Relaxed structures from a DFT study of a vacancy of Si next to a vacancy of Si in Si (Fd-3m)

They can include metastable forms and reference structures, such as a clean host or a free molecule. Learned potentials proposed many of the starting structures, and made any amorphous part.

A periodic cell (Si254), relaxed in r2SCAN:
254
Lattice="-10.8885 10.8885 10.8885 10.8885 -10.8885 10.8885 10.8885 10.8885 -10.8885" pbc="T T T"
Si 8.181 10.868 -8.168
Si 9.542 6.805 -6.795
Si 14.971 6.803 -6.803
Si 6.822 9.514 -6.796
Si 9.532 12.238 -6.806
Si 8.159 13.603 -5.455
Si 10.899 5.443 -5.427
Si 16.326 5.443 -5.434
Si 5.458 5.453 -5.434
Si 8.196 8.163 -5.418
Si 5.45 10.873 -5.446
Si 4.088 4.098 -4.075
Si 9.533 4.074 -4.076
Si 14.967 4.09 -4.058
Si 6.835 6.802 -4.058
Si 12.267 6.803 -4.054
Si 4.089 9.516 -4.083
Si 6.809 12.241 -4.089
Si 9.568 9.519 -4.041
Si 5.439 13.617 -2.754
Si 10.897 2.729 -2.704
Si 16.331 2.74 -2.691
Si 8.209 5.443 -2.686
Si 2.723 5.451 -2.714
Si 13.631 5.462 -2.673
Si 5.453 8.161 -2.716
Si 2.725 10.868 -2.716
Si 8.176 10.885 -2.717
Si 10.953 8.167 -2.65
Si 1.363 4.081 -1.36
Si 6.817 4.066 -1.372
Si 4.088 6.805 -1.353
Si 1.365 9.517 -1.355
Si 6.815 9.523 -1.357
Si 4.082 12.253 -1.378
Si 4.077 17.687 -1.392
Si 14.967 1.38 -1.332
Si 12.268 4.092 -1.323
Si 9.595 6.798 -1.295
Si 2.727 2.706 -0.016
Si 8.187 2.724 -0.002
Si 19.056 2.709 0.006
Si -0.002 5.438 0.006
Si 5.45 5.431 -0.006
Si 2.724 8.161 0.011
Si 8.18 8.161 0.008
Si 0.012 10.896 -0.006
Si 5.447 10.892 -0.008
Si 2.725 13.613 -0.008
Si 0.012 16.34 -0.009
Si 13.633 2.764 0.06
Si 10.999 5.469 0.108
Si 17.704 1.322 1.349
Si 6.813 1.357 1.346
Si 1.369 1.352 1.355
Si 12.257 1.366 1.365
Si -1.358 4.066 1.36
Si 4.085 4.071 1.353
Si 9.56 4.092 1.374
Si 1.359 6.8 1.367
Si 6.812 6.798 1.36
Si 4.084 9.533 1.362
Si 9.544 9.517 1.368
Si 1.366 12.255 1.358
Si 6.808 12.254 1.35
Si -1.347 14.99 1.359
Si 4.088 14.973 1.352
Si 1.375 17.696 1.353
Si -1.346 20.404 1.354
Si 15 4.138 1.465
Si 12.43 6.801 1.556
Si 2.73 -0.007 2.72
Si 8.174 0.005 2.716
Si 13.608 -0.012 2.719
Si 0.006 2.71 2.724
Si 5.447 2.712 2.714
Si 10.926 2.744 2.736
Si 16.352 2.675 2.706
Si 2.722 5.434 2.722
Si 8.175 5.442 2.725
Si -0.01 8.167 2.716
Si 5.446 8.166 2.72
Si 10.914 8.167 2.741
Si 2.721 10.893 2.726
Si 8.172 10.89 2.716
Si -0.015 13.599 2.718
Si 5.445 13.611 2.719
Si -2.713 16.34 2.726
Si 2.722 16.326 2.72
Si 0.013 19.048 2.722
Si 13.864 5.521 3.076
Si 17.68 4.062 4.049
Si 9.515 -4.08 4.081
Si 14.971 -4.084 4.082
Si 1.37 -1.366 4.087
Si 6.806 -1.357 4.083
Si 12.242 -1.372 4.077
Si 14.973 1.342 4.083
Si 4.084 1.358 4.084
Si 9.544 1.37 4.085
Si 1.356 4.079 4.088
Si 6.807 4.076 4.077
Si 12.299 4.097 4.135
Si -1.385 6.802 4.063
Si 4.082 6.803 4.083
Si 9.539 6.802 4.087
Si 1.353 9.527 4.078
Si 6.806 9.535 4.081
Si -1.397 12.225 4.067
Si 4.081 12.257 4.089
Si -4.08 14.981 4.084
Si 1.354 14.964 4.087
Si 16.103 5.405 5.185
Si -2.901 8.167 5.248
Si 13.603 8.068 5.33
Si 10.875 -5.435 5.449
Si 8.154 -2.727 5.45
Si 13.608 -2.726 5.443
Si 10.876 -0.021 5.444
Si 8.162 2.714 5.444
Si 5.445 5.436 5.441
Si -0.015 5.452 5.435
Si 2.717 8.171 5.443
Si 8.169 8.169 5.436
Si -0.031 10.877 5.429
Si -2.728 13.603 5.438
Si 2.727 -2.726 5.457
Si 0.01 -0.007 5.457
Si 5.441 -0.004 5.451
Si 2.721 2.714 5.453
Si 13.587 2.661 5.468
Si 10.879 5.43 5.461
Si 5.443 10.898 5.45
Si 2.715 13.612 5.457
Si -4.256 6.784 6.604
Si -1.471 9.5 6.695
Si -4.105 12.205 6.743
Si 9.518 -6.802 6.813
Si 6.797 -4.085 6.82
Si 12.246 -4.083 6.809
Si 4.088 -1.366 6.823
Si 9.516 -1.371 6.812
Si 12.231 1.319 6.821
Si 1.366 1.35 6.825
Si 6.803 1.356 6.811
Si -1.379 4.084 6.786
Si 4.082 4.077 6.811
Si 9.517 4.073 6.809
Si 14.942 4.075 6.753
Si 1.348 6.807 6.795
Si 6.805 6.808 6.793
Si 12.253 6.808 6.777
Si 4.078 9.538 6.81
Si 9.53 9.531 6.797
Si 1.341 12.244 6.805
Si 6.801 12.263 6.82
Si -2.817 5.461 8.048
Si 13.601 5.437 8.14
Si -5.477 8.149 8.096
Si -0.066 8.171 8.098
Si -2.74 10.877 8.126
Si -5.438 13.589 8.135
Si 10.886 -8.163 8.168
Si 8.156 -5.444 8.188
Si 5.451 -2.718 8.195
Si 10.885 -2.725 8.174
Si 2.735 -0.013 8.203
Si 8.165 -0.001 8.176
Si -0.009 2.725 8.161
Si 5.447 2.716 8.18
Si 10.887 2.715 8.163
Si 2.713 5.446 8.16
Si 8.164 5.451 8.158
Si 5.441 8.164 8.156
Si 10.892 8.168 8.153
Si 2.711 10.902 8.175
Si 8.165 10.888 8.163
Si 9.525 -4.087 9.539
Si -1.35 1.355 9.531
Si 9.53 1.366 9.528
Si -4.095 4.093 9.489
Si 1.352 4.084 9.52
Si 6.803 4.101 9.519
Si 12.252 4.081 9.515
Si -1.425 6.802 9.453
Si 4.075 6.808 9.519
Si 9.532 6.805 9.518
Si -4.102 9.507 9.476
Si 1.319 9.526 9.489
Si 6.805 9.518 9.517
Si -6.803 12.229 9.494
Si -1.369 12.239 9.507
Si 9.53 12.244 9.524
Si 6.8 -6.784 9.581
Si 4.117 -4.068 9.596
Si 1.457 -1.381 9.643
Si 6.815 -1.356 9.551
Si 4.09 1.352 9.557
Si -0.04 5.45 10.844
Si 8.164 -2.726 10.914
Si 0.019 -0.004 10.906
Si 5.475 0.006 10.939
Si -2.726 2.73 10.867
Si 2.719 2.728 10.892
Si 8.186 2.761 10.87
Si -5.448 5.447 10.868
Si 5.44 5.453 10.886
Si -8.157 8.165 10.871
Si -2.738 8.166 10.857
Si 2.694 8.167 10.861
Si 8.171 8.164 10.883
Si -10.878 10.882 10.878
Si -5.438 10.879 10.861
Si -0.004 10.894 10.879
Si 5.44 10.871 10.878
Si 5.475 -5.387 10.993
Si 2.896 -2.704 11.087
Si 9.538 -1.349 12.231
Si 6.83 1.42 12.224
Si -1.37 4.087 12.235
Si 4.078 4.096 12.249
Si -4.087 6.806 12.234
Si 1.332 6.805 12.221
Si 6.809 6.806 12.249
Si -6.798 9.526 12.237
Si -1.37 9.526 12.23
Si 4.07 9.516 12.237
Si 1.37 1.366 12.258
Si 6.814 -3.988 12.361
Si 4.313 -1.325 12.505
Si 8.159 -5.454 13.6
Si 2.737 0.018 13.643
Si 8.118 -0.017 13.556
Si -0.003 2.731 13.609
Si 5.444 2.739 13.609
Si -2.73 5.446 13.604
Si 2.706 5.455 13.599
Si -5.443 8.166 13.606
Si -0.014 8.164 13.598
Si 5.446 8.164 13.609
Si 6.553 -1.44 14.617
Si 1.37 -1.354 14.981
Si -1.366 1.371 14.968
Si 4.065 1.405 14.985
Si -4.09 4.088 14.972
Si 1.348 4.101 14.971
Si 5.417 -0.058 16.227
Si -0.002 0.015 16.332
Si -2.729 2.729 16.337
Si 2.713 2.758 16.343
Si 4.053 -1.422 17.587
Si 1.361 1.371 17.686
Si 2.728 -0.024 18.999
Si 1.372 -1.364 20.392

A periodic cell (Si254, net moment 2 μB), relaxed in r2SCAN:
254
Lattice="-10.8885 10.8885 10.8885 10.8885 -10.8885 10.8885 10.8885 10.8885 -10.8885" pbc="T T T"
Si 9.532 9.532 -9.521
Si 10.887 8.166 -8.157
Si 8.185 10.893 -8.146
Si 6.815 9.53 -6.796
Si 10.892 5.452 -5.431
Si 8.178 8.167 -5.433
Si 5.448 16.326 -5.441
Si 6.804 6.793 -4.094
Si 12.257 6.818 -4.058
Si 4.081 9.53 -4.082
Si 9.548 9.529 -4.059
Si 6.802 12.251 -4.086
Si 4.082 14.969 -4.079
Si 14.963 4.131 -4.036
Si 10.886 2.736 -2.725
Si 16.329 2.732 -2.717
Si 8.172 5.447 -2.726
Si 5.441 8.156 -2.732
Si 10.925 8.186 -2.684
Si 2.719 10.889 -2.719
Si 8.159 10.888 -2.726
Si 5.442 13.609 -2.718
Si 2.722 16.335 -2.722
Si 13.625 5.529 -2.636
Si 9.522 1.368 -1.369
Si 14.963 1.366 -1.367
Si 6.805 4.084 -1.37
Si 12.253 4.104 -1.354
Si 4.078 6.786 -1.381
Si 9.537 6.815 -1.357
Si 6.799 9.522 -1.366
Si 4.079 12.25 -1.356
Si 9.508 12.259 -1.369
Si 1.361 14.976 -1.36
Si 0 0.004 0
Si 10.881 0.004 -0.005
Si 16.337 0.006 -0.003
Si 2.724 2.718 -0.004
Si 8.168 2.73 -0.002
Si 13.609 2.729 0.001
Si 5.44 5.439 -0.006
Si 10.903 5.469 0.009
Si 2.719 8.155 -0.008
Si 8.16 8.167 -0.001
Si 5.439 10.883 0.001
Si 10.862 10.905 -0.013
Si 2.718 13.614 0.005
Si 2.717 19.056 0
Si 4.085 -1.364 1.363
Si 9.521 -1.357 1.361
Si 14.976 -1.356 1.36
Si 1.365 1.359 1.365
Si 6.804 1.366 1.361
Si 12.245 1.364 1.357
Si 17.704 1.363 1.369
Si -1.357 4.082 1.365
Si 4.078 4.082 1.361
Si 9.532 4.096 1.363
Si 14.968 4.089 1.367
Si 1.353 6.805 1.36
Si 6.797 6.804 1.357
Si 12.258 6.842 1.394
Si 4.076 9.523 1.364
Si 9.522 9.527 1.359
Si 1.354 12.251 1.36
Si 6.798 12.253 1.359
Si 4.079 14.979 1.366
Si 1.353 17.691 1.364
Si 5.446 -2.727 2.728
Si 10.878 -2.717 2.726
Si 16.337 -2.716 2.727
Si 2.724 -0.005 2.73
Si 8.159 0.001 2.725
Si 13.61 0.004 2.717
Si 0.008 2.72 2.733
Si 5.435 2.718 2.726
Si 10.884 2.721 2.721
Si 16.335 2.725 2.722
Si 2.717 5.442 2.728
Si 8.149 5.437 2.722
Si 13.598 5.438 2.731
Si -2.721 5.453 2.722
Si 10.843 8.141 2.741
Si -0.014 8.179 2.713
Si 5.438 8.161 2.727
Si 2.716 10.897 2.728
Si 8.16 10.89 2.715
Si -0.021 13.606 2.715
Si 5.439 13.615 2.725
Si 2.715 16.338 2.731
Si 12.262 9.491 4.034
Si -1.447 12.235 3.997
Si 4.08 -4.078 4.099
Si 9.524 -4.088 4.089
Si 14.971 -4.076 4.087
Si 1.367 -1.364 4.099
Si 6.803 -1.363 4.091
Si 12.251 -1.36 4.079
Si -1.328 1.358 4.118
Si 4.085 1.354 4.095
Si 9.525 1.361 4.083
Si 14.971 1.363 4.08
Si -4.077 4.085 4.082
Si 1.369 4.075 4.1
Si 6.796 4.078 4.085
Si 12.242 4.078 4.087
Si -1.357 6.808 4.08
Si 4.079 6.797 4.094
Si 9.494 6.791 4.097
Si 14.96 6.792 4.087
Si 1.35 9.531 4.078
Si 6.796 9.536 4.079
Si 4.074 12.269 4.098
Si 1.347 14.973 4.086
Si -1.365 17.687 4.087
Si 13.608 -2.719 5.447
Si 10.891 0.001 5.44
Si 16.33 0.002 5.443
Si -2.714 2.723 5.45
Si 8.168 2.727 5.443
Si 13.61 2.721 5.445
Si 0.004 5.444 5.446
Si 10.882 5.444 5.444
Si -2.725 8.177 5.419
Si 2.715 8.168 5.445
Si 8.151 8.175 5.444
Si 13.602 8.155 5.441
Si -0.048 10.896 5.397
Si 5.437 10.896 5.445
Si -2.736 13.602 5.419
Si 5.442 -5.44 5.457
Si 2.73 -2.709 5.472
Si 8.158 -2.726 5.458
Si 0.051 0.002 5.501
Si 5.45 0 5.461
Si 2.735 2.711 5.472
Si 5.443 5.433 5.462
Si 2.713 13.642 5.469
Si 6.794 -4.08 6.83
Si 12.248 -4.092 6.8
Si 9.533 -1.366 6.802
Si 4.096 -1.348 6.844
Si 6.816 1.369 6.809
Si 12.25 1.361 6.805
Si -1.348 4.08 6.811
Si 4.094 4.063 6.839
Si 9.527 4.089 6.806
Si -4.08 6.813 6.792
Si 1.365 6.801 6.811
Si 6.796 6.82 6.805
Si 12.244 6.803 6.806
Si -1.366 9.529 6.793
Si 4.075 9.534 6.804
Si 9.538 9.528 6.787
Si -4.097 12.241 6.778
Si 1.329 12.258 6.781
Si 6.803 12.256 6.805
Si -1.369 14.968 6.792
Si 1.445 1.347 6.898
Si 13.613 -5.478 8.132
Si 8.163 -5.448 8.17
Si 5.442 -2.703 8.212
Si 10.886 -2.729 8.167
Si 8.18 0.011 8.162
Si 0.018 2.716 8.18
Si 5.48 2.709 8.216
Si 10.893 2.729 8.163
Si -2.718 5.447 8.161
Si 2.729 5.438 8.177
Si 8.18 5.478 8.153
Si -5.443 8.168 8.159
Si -0.001 8.167 8.162
Si 5.436 8.175 8.17
Si 10.893 8.175 8.164
Si -2.728 10.891 8.151
Si 2.702 10.897 8.152
Si 8.174 10.893 8.155
Si -5.442 13.604 8.15
Si 2.869 0.016 8.327
Si 9.529 -9.523 9.522
Si 6.793 -6.791 9.537
Si 12.252 -6.814 9.516
Si 9.519 -4.085 9.528
Si 12.246 -1.364 9.527
Si 6.83 -1.34 9.505
Si 9.533 1.373 9.519
Si -4.089 4.093 9.524
Si 1.393 4.057 9.54
Si 6.83 4.128 9.508
Si -6.807 6.812 9.524
Si -1.351 6.797 9.527
Si 4.081 6.812 9.534
Si 9.534 6.822 9.528
Si -9.524 9.536 9.524
Si -4.079 9.526 9.521
Si 1.356 9.532 9.525
Si 6.81 9.533 9.522
Si -6.801 12.247 9.52
Si 1.405 -1.337 9.599
Si 4.067 -3.937 9.682
Si 4.345 1.332 9.761
Si 8.166 -8.159 10.889
Si 5.433 -5.421 10.905
Si 10.889 -5.449 10.884
Si 8.148 -2.71 10.883
Si 10.882 0.003 10.883
Si -2.732 2.73 10.885
Si 2.778 2.689 10.91
Si 8.129 2.713 10.856
Si 0.017 5.429 10.891
Si 5.444 5.449 10.89
Si 10.875 5.439 10.887
Si -5.449 5.45 10.889
Si -2.718 8.161 10.887
Si 2.718 8.173 10.891
Si 8.167 8.174 10.892
Si -5.442 10.886 10.886
Si 2.748 -2.499 11.157
Si 6.58 1.335 11.98
Si 9.503 -1.35 12.233
Si 1.394 1.304 12.229
Si -1.347 4.065 12.247
Si 9.502 4.068 12.24
Si 6.792 -4.065 12.256
Si 4.066 4.109 12.263
Si -4.079 6.8 12.251
Si 1.352 6.815 12.253
Si 6.804 6.811 12.251
Si 2.752 -0.263 13.378
Si 8.019 0.016 13.455
Si 5.419 2.677 13.539
Si 5.421 -2.746 13.632
Si 0.026 2.69 13.598
Si -2.714 5.434 13.611
Si 8.156 5.434 13.606
Si 2.712 5.463 13.619
Si 4.066 1.214 14.811
Si 6.786 -1.36 14.926
Si 6.785 4.046 14.933
Si -1.355 1.354 14.961
Si -4.084 4.083 14.976
Si 1.366 4.065 14.958
Si 2.736 2.638 16.24
Si 0.02 -0.011 16.299
Si 5.431 -0.013 16.294
Si -2.718 2.718 16.327
Si 0.003 5.431 16.327
Si 5.443 5.423 16.308
Si 4.081 4.031 17.637
Si 4.082 -1.367 17.677
Si 1.371 1.348 17.666
Si -1.362 4.078 17.692
Si 2.729 -0.002 19.043
Si 0.008 2.713 19.038

A periodic cell (Si254, net moment 2 μB), relaxed in HSE06:
254
Lattice="-10.8781 10.8781 10.8781 10.8781 -10.8781 10.8781 10.8781 10.8781 -10.8781" pbc="T T T"
Si 9.526 9.523 -9.51
Si 10.878 8.158 -8.146
Si 8.184 10.883 -8.133
Si 6.813 9.521 -6.786
Si 10.884 5.448 -5.421
Si 8.176 8.158 -5.424
Si 5.448 16.303 -5.432
Si 6.799 6.781 -4.094
Si 4.078 9.52 -4.077
Si 6.795 12.238 -4.082
Si 4.079 14.951 -4.074
Si 14.947 4.139 -4.017
Si 12.249 6.814 -4.045
Si 9.546 9.519 -4.048
Si 10.876 2.736 -2.723
Si 16.313 2.731 -2.713
Si 8.167 5.441 -2.725
Si 5.436 8.144 -2.732
Si 10.924 8.183 -2.669
Si 2.718 10.877 -2.715
Si 8.15 10.876 -2.724
Si 5.438 13.594 -2.714
Si 2.72 16.32 -2.72
Si 13.617 5.545 -2.608
Si 14.947 1.364 -1.367
Si 6.799 4.078 -1.372
Si 12.243 4.103 -1.35
Si 4.074 6.773 -1.385
Si 9.531 6.809 -1.354
Si 1.358 9.513 -1.36
Si 6.791 9.51 -1.366
Si 4.075 12.237 -1.352
Si 9.492 12.252 -1.371
Si 1.362 14.963 -1.358
Si 0.003 0.004 0.001
Si 10.868 0.004 -0.006
Si 16.323 0.007 -0.004
Si 2.724 2.71 -0.005
Si 8.162 2.728 -0.003
Si 13.596 2.726 0.001
Si 0.008 5.426 -0.005
Si 5.434 5.431 -0.008
Si 10.898 5.469 0.012
Si 2.718 8.143 -0.009
Si 8.151 8.157 -0.002
Si 5.433 10.871 0.001
Si 10.84 10.901 -0.016
Si 2.716 13.602 0.006
Si 8.146 13.608 -0.004
Si 2.714 19.037 0
Si 4.083 -1.365 1.363
Si 9.51 -1.355 1.36
Si 14.964 -1.355 1.359
Si 1.368 1.354 1.365
Si 6.798 1.364 1.36
Si 12.233 1.362 1.354
Si 17.692 1.36 1.37
Si -1.347 4.07 1.365
Si 4.074 4.076 1.359
Si 9.525 4.094 1.362
Si 14.955 4.084 1.368
Si 1.353 6.797 1.359
Si 6.789 6.795 1.355
Si 12.244 6.84 1.408
Si 4.072 9.512 1.364
Si 9.509 9.517 1.357
Si 1.352 12.239 1.359
Si 6.789 12.242 1.357
Si 4.074 14.967 1.367
Si 1.351 17.673 1.364
Si 5.441 -2.725 2.728
Si 10.865 -2.713 2.724
Si 16.325 -2.712 2.726
Si 2.724 -0.008 2.731
Si 8.15 0 2.724
Si 13.598 0.004 2.712
Si 0.014 2.712 2.735
Si 5.429 2.712 2.725
Si 10.872 2.717 2.719
Si 16.322 2.721 2.72
Si -2.707 5.437 2.723
Si 2.715 5.435 2.727
Si 8.137 5.428 2.719
Si 13.585 5.429 2.732
Si 10.818 8.127 2.744
Si -0.015 8.172 2.709
Si 5.432 8.151 2.725
Si 2.714 10.888 2.727
Si 8.149 10.88 2.712
Si -0.024 13.592 2.711
Si 5.432 13.603 2.724
Si 2.711 16.323 2.732
Si 12.246 9.469 4.022
Si -1.466 12.218 3.969
Si 4.077 -4.072 4.101
Si 9.515 -4.087 4.086
Si 14.959 -4.071 4.084
Si 1.369 -1.364 4.102
Si 6.797 -1.363 4.091
Si 12.241 -1.359 4.074
Si 4.083 1.349 4.096
Si -1.316 1.353 4.124
Si 9.515 1.358 4.08
Si 14.958 1.361 4.076
Si -4.067 4.075 4.08
Si 1.373 4.067 4.101
Si 6.787 4.071 4.083
Si 12.229 4.071 4.085
Si -1.35 6.798 4.077
Si 4.075 6.789 4.093
Si 9.474 6.779 4.098
Si 14.948 6.772 4.089
Si 1.348 9.522 4.073
Si 6.787 9.528 4.075
Si 9.523 12.229 4.067
Si 4.068 12.262 4.098
Si 1.343 14.959 4.084
Si -1.362 17.668 4.085
Si 13.597 -2.717 5.442
Si 10.884 0 5.434
Si 16.315 0.001 5.438
Si -2.706 2.717 5.447
Si 8.161 2.724 5.44
Si 13.598 2.717 5.44
Si 0.008 5.438 5.443
Si 10.871 5.438 5.439
Si 13.59 8.143 5.43
Si -2.72 8.168 5.408
Si 2.712 8.161 5.44
Si 8.14 8.17 5.44
Si -0.06 10.888 5.378
Si 5.43 10.888 5.441
Si -2.735 13.586 5.406
Si 5.437 -5.435 5.456
Si 2.732 -2.702 5.478
Si 8.151 -2.727 5.455
Si 0.066 0.001 5.511
Si 5.448 -0.001 5.462
Si 2.737 2.706 5.474
Si 5.438 5.425 5.461
Si 2.71 13.637 5.471
Si 6.789 -4.079 6.83
Si 12.24 -4.093 6.791
Si 9.532 -1.369 6.792
Si 6.814 1.367 6.808
Si 12.24 1.358 6.798
Si -1.343 4.074 6.805
Si 4.093 4.055 6.841
Si 9.519 4.085 6.8
Si -4.072 6.806 6.783
Si 1.365 6.794 6.805
Si 6.787 6.817 6.799
Si 12.233 6.796 6.799
Si -1.365 9.519 6.782
Si 4.069 9.527 6.798
Si 9.531 9.518 6.777
Si -4.097 12.225 6.761
Si 1.32 12.247 6.767
Si 6.796 12.245 6.798
Si -1.369 14.951 6.782
Si 4.1 -1.343 6.853
Si 1.466 1.342 6.916
Si 13.604 -5.484 8.115
Si 8.185 0.009 8.149
Si 8.178 5.482 8.141
Si -5.437 8.16 8.147
Si -2.728 10.88 8.137
Si 2.695 10.889 8.14
Si 8.168 10.882 8.145
Si -5.435 13.588 8.136
Si 8.159 -5.449 8.162
Si 5.442 -2.702 8.214
Si 10.882 -2.732 8.158
Si 0.021 2.713 8.174
Si 5.487 2.711 8.217
Si 10.886 2.728 8.154
Si -2.712 5.442 8.152
Si 2.728 5.434 8.171
Si -0.001 8.16 8.153
Si 5.429 8.17 8.164
Si 10.886 8.17 8.155
Si 2.902 0.022 8.36
Si 6.785 -6.784 9.529
Si 12.245 -6.814 9.504
Si 9.519 -4.092 9.516
Si 6.849 -1.35 9.494
Si 9.528 1.372 9.507
Si -4.086 4.092 9.514
Si 1.395 4.052 9.533
Si 6.83 4.139 9.494
Si -6.8 6.806 9.514
Si -1.348 6.79 9.518
Si 4.077 6.808 9.527
Si 9.529 6.82 9.519
Si -9.512 9.528 9.514
Si -4.074 9.516 9.51
Si 1.354 9.524 9.515
Si 6.806 9.525 9.513
Si -6.791 12.233 9.508
Si -1.367 12.245 9.506
Si 1.41 -1.323 9.607
Si 4.065 -3.899 9.714
Si 4.398 1.348 9.813
Si 8.117 2.713 10.831
Si 8.16 -8.152 10.879
Si 5.429 -5.413 10.901
Si 8.155 -2.723 10.87
Si 10.873 0.002 10.871
Si 2.777 2.693 10.906
Si -5.445 5.447 10.879
Si 0.019 5.423 10.882
Si 5.44 5.448 10.881
Si 10.863 5.432 10.876
Si -2.715 8.153 10.876
Si 2.715 8.168 10.881
Si 8.161 8.168 10.883
Si -5.434 10.874 10.875
Si 2.738 -2.44 11.215
Si 6.519 1.341 11.902
Si 6.802 -4.077 12.246
Si 9.492 -1.35 12.216
Si 1.385 1.302 12.21
Si -1.345 4.059 12.235
Si 9.488 4.059 12.226
Si -4.074 6.794 12.241
Si 1.349 6.811 12.242
Si 6.8 6.806 12.24
Si 4.056 4.117 12.255
Si 2.73 -0.32 13.303
Si 7.978 0.014 13.403
Si 5.402 2.669 13.51
Si 5.429 -2.77 13.623
Si 0.026 2.684 13.584
Si -2.711 5.426 13.598
Si 8.148 5.426 13.593
Si 2.705 5.465 13.61
Si 4.057 1.177 14.757
Si 6.78 -1.363 14.902
Si 6.774 4.032 14.908
Si 1.366 4.057 14.942
Si -4.081 4.079 14.964
Si 2.737 2.613 16.201
Si 0.024 -0.014 16.276
Si 5.422 -0.021 16.263
Si -2.715 2.713 16.311
Si 0.005 5.421 16.311
Si 5.438 5.411 16.286
Si 1.373 1.342 17.642
Si 4.077 4.012 17.605
Si 4.079 -1.369 17.654
Si -1.359 4.071 17.674
Si 2.729 -0.004 19.021
Si 0.012 2.706 19.016
Si -1.356 1.363 20.389
